Relaxed point defects in BaCuAgTe2 (P4/nmm)

Each is one defect in a periodic cell, named by the atoms that it adds and removes. Nearby atoms may have rearranged, and its site needn't be the most stable one. Unless it was free, the lattice is the bulk crystal's, which may come from another functional.

One interstitial H atom (Ag10Ba10Cu10HTe20, charge +1), relaxed in r2SCAN:
51
Lattice="-4.3468 -8.6936 0 -8.6936 4.3468 0 4.3468 0 -14.6361" pbc="T T T"
Cu -1.144 -7.635 -14.607
Cu -3.203 -5.45 -14.609
Cu -1.213 -3.302 -14.607
Cu -3.225 -1.163 -14.609
Cu 1.253 -1.081 -14.569
Cu -1.151 1.164 -14.582
Cu -3.204 3.253 -14.602
Cu -5.536 1.124 -14.519
Te -1.032 -5.455 -13.093
Te -5.384 -5.366 -13.071
Te -5.415 -1.113 -13.09
Te -1.032 -1.086 -13.13
Te -5.344 3.297 -13.008
Ba -3.212 -3.238 -11.215
Ba 1.099 -3.242 -11.229
Ba -3.203 1.075 -11.221
Ba 1.134 1.071 -11.196
Ba -7.564 -3.261 -10.987
Te -5.385 -5.527 -9.209
Te -1.077 -5.358 -9.232
Te -1.073 -1.086 -9.213
Te -5.412 -0.976 -9.205
Te -5.426 3.156 -9.206
Ag -4.888 -3.24 -7.73
Ag -10.012 -3.287 -7.611
Ag -7.602 -5.532 -7.373
Ag -7.634 -1.02 -7.354
Ag 1.05 -1.151 -7.257
Ag -3.169 -0.957 -7.266
Ag -3.184 -5.486 -7.227
Ag -1.149 -3.22 -7.245
Ag -5.462 1.086 -7.171
Ag -1.031 1.073 -7.22
Te -7.367 -3.273 -5.591
Te -3.127 -7.64 -5.355
Te -3.41 -3.238 -5.369
Te -7.669 1.033 -5.318
Te -3.242 1.133 -5.319
H -9.006 -3.26 -5.101
Ba -1.124 -1.094 -3.506
Ba -5.437 -5.484 -3.325
Ba -9.862 -1.053 -3.315
Ba -5.469 -1.055 -3.338
Ba -5.504 3.183 -3.293
Te -7.667 -3.294 -1.593
Te -12.024 -3.31 -1.533
Te -3.305 -3.246 -1.477
Te -3.305 1.06 -1.481
Te -7.695 1.07 -1.439
Cu -3.202 -5.47 -0.023
Cu -9.839 -3.245 -0.031

One interstitial H atom (Ag10Ba10Cu10HTe20, charge -1), loosely relaxed in r2SCAN:
51
Lattice="-4.3468 -8.6936 0 -8.6936 4.3468 0 4.3468 0 -14.6361" pbc="T T T"
Cu 1.027 -1.088 -14.619
Cu -1.232 1.175 -14.599
Cu -7.046 -1.465 -14.479
Cu -4.992 1.07 -14.529
Cu -0.188 -7.312 -13.82
Te -1.755 -5.245 -13.394
Te 3.271 -0.998 -13.197
Te -4.908 -1.137 -13.139
Te -5.624 -5.42 -12.97
H -7.73 -2.088 -13.013
Te -1.047 -1.012 -13.017
Ba 1.043 -3.622 -11.928
Ba 1.131 1.064 -11.341
Ba -3.225 -3.284 -10.966
Ba -3.286 1.05 -11.043
Ba -7.595 -3.426 -10.719
Te -1.097 -5.478 -9.318
Te -1.086 -1.168 -9.253
Te -5.569 3.131 -9.278
Te -5.356 -5.554 -9.171
Te -5.498 -1.07 -9.213
Ag -7.685 -5.528 -7.432
Ag -9.857 -3.329 -7.393
Ag -5.414 -3.299 -7.354
Ag -1.175 -3.31 -7.357
Ag -3.212 -5.462 -7.263
Ag -3.279 -1.159 -7.328
Ag -7.693 -1.109 -7.326
Ag 1.047 -1.088 -7.294
Ag -1.156 0.946 -7.318
Ag -5.478 1.044 -7.252
Te -7.649 -3.347 -5.518
Te -3.322 -7.627 -5.395
Te -7.727 1.055 -5.436
Te -3.269 1.062 -5.409
Te -3.313 -3.286 -5.315
Ba -9.865 -1.132 -3.559
Ba -5.527 -1.113 -3.622
Ba -5.45 3.233 -3.63
Ba -1.219 -1.128 -3.303
Ba -5.503 -5.464 -3.127
Te -7.561 1.108 -1.764
Te -7.694 -3.178 -1.67
Te -11.955 -3.323 -1.6
Te -3.477 0.989 -1.608
Te -3.165 -3.468 -1.205
Cu -8.191 -5.485 -0.294
Cu -7.257 -0.912 -0.172
Cu -9.789 -3.467 -0.082
Cu -5.548 -2.975 -0.133
Cu -7.576 3.17 -0.059

One interstitial H atom (Ag10Ba10Cu10HTe20, atomic moments summing to 0.7 μB), loosely relaxed in r2SCAN:
51
Lattice="-4.3468 -8.6936 0 -8.6936 4.3468 0 4.3468 0 -14.6361" pbc="T T T"
Cu -7.12 -1.372 -14.585
Cu 0.939 -1.071 -14.633
Cu -5.178 0.964 -14.6
Cu -1.219 1.133 -14.605
Cu -0.186 -7.384 -13.958
Te -1.645 -5.298 -13.324
H -7.795 -2.094 -13.212
Te 3.227 -1.02 -13.23
Te -5.057 -1.177 -13.088
Te -5.602 -5.411 -12.976
Te -1.12 -1.006 -13.004
Ba 1.049 -3.457 -11.657
Ba 1.125 1.049 -11.229
Ba -3.278 1.075 -11.001
Ba -3.256 -3.303 -10.919
Ba -7.572 -3.369 -10.815
Te -1.087 -5.49 -9.309
Te -5.529 3.149 -9.279
Te -5.377 -5.537 -9.169
Te -1.06 -1.188 -9.24
Te -5.478 -1.078 -9.195
Ag -7.674 -5.498 -7.398
Ag -9.831 -3.327 -7.382
Ag -3.22 -5.47 -7.28
Ag -5.415 -3.297 -7.337
Ag -1.154 -3.329 -7.332
Ag -3.257 -1.163 -7.328
Ag -7.675 -1.113 -7.312
Ag 1.078 -1.097 -7.295
Ag -1.115 0.948 -7.324
Ag -5.462 1.06 -7.261
Te -7.63 -3.339 -5.484
Te -3.29 -7.622 -5.399
Te -7.685 1.059 -5.433
Te -3.247 1.054 -5.437
Te -3.296 -3.291 -5.331
Ba -9.802 -1.124 -3.573
Ba -5.494 -1.107 -3.596
Ba -5.446 3.204 -3.645
Ba -1.193 -1.114 -3.368
Ba -5.495 -5.449 -3.278
Te -11.919 -3.337 -1.661
Te -7.591 1.105 -1.687
Te -7.647 -3.218 -1.607
Te -3.441 1 -1.6
Te -3.216 -3.434 -1.321
Cu -8.139 -5.482 -0.232
Cu -9.786 -3.449 -0.083
Cu -7.369 -0.943 -0.131
Cu -5.506 -3.021 -0.046
Cu -7.585 3.214 -0.037
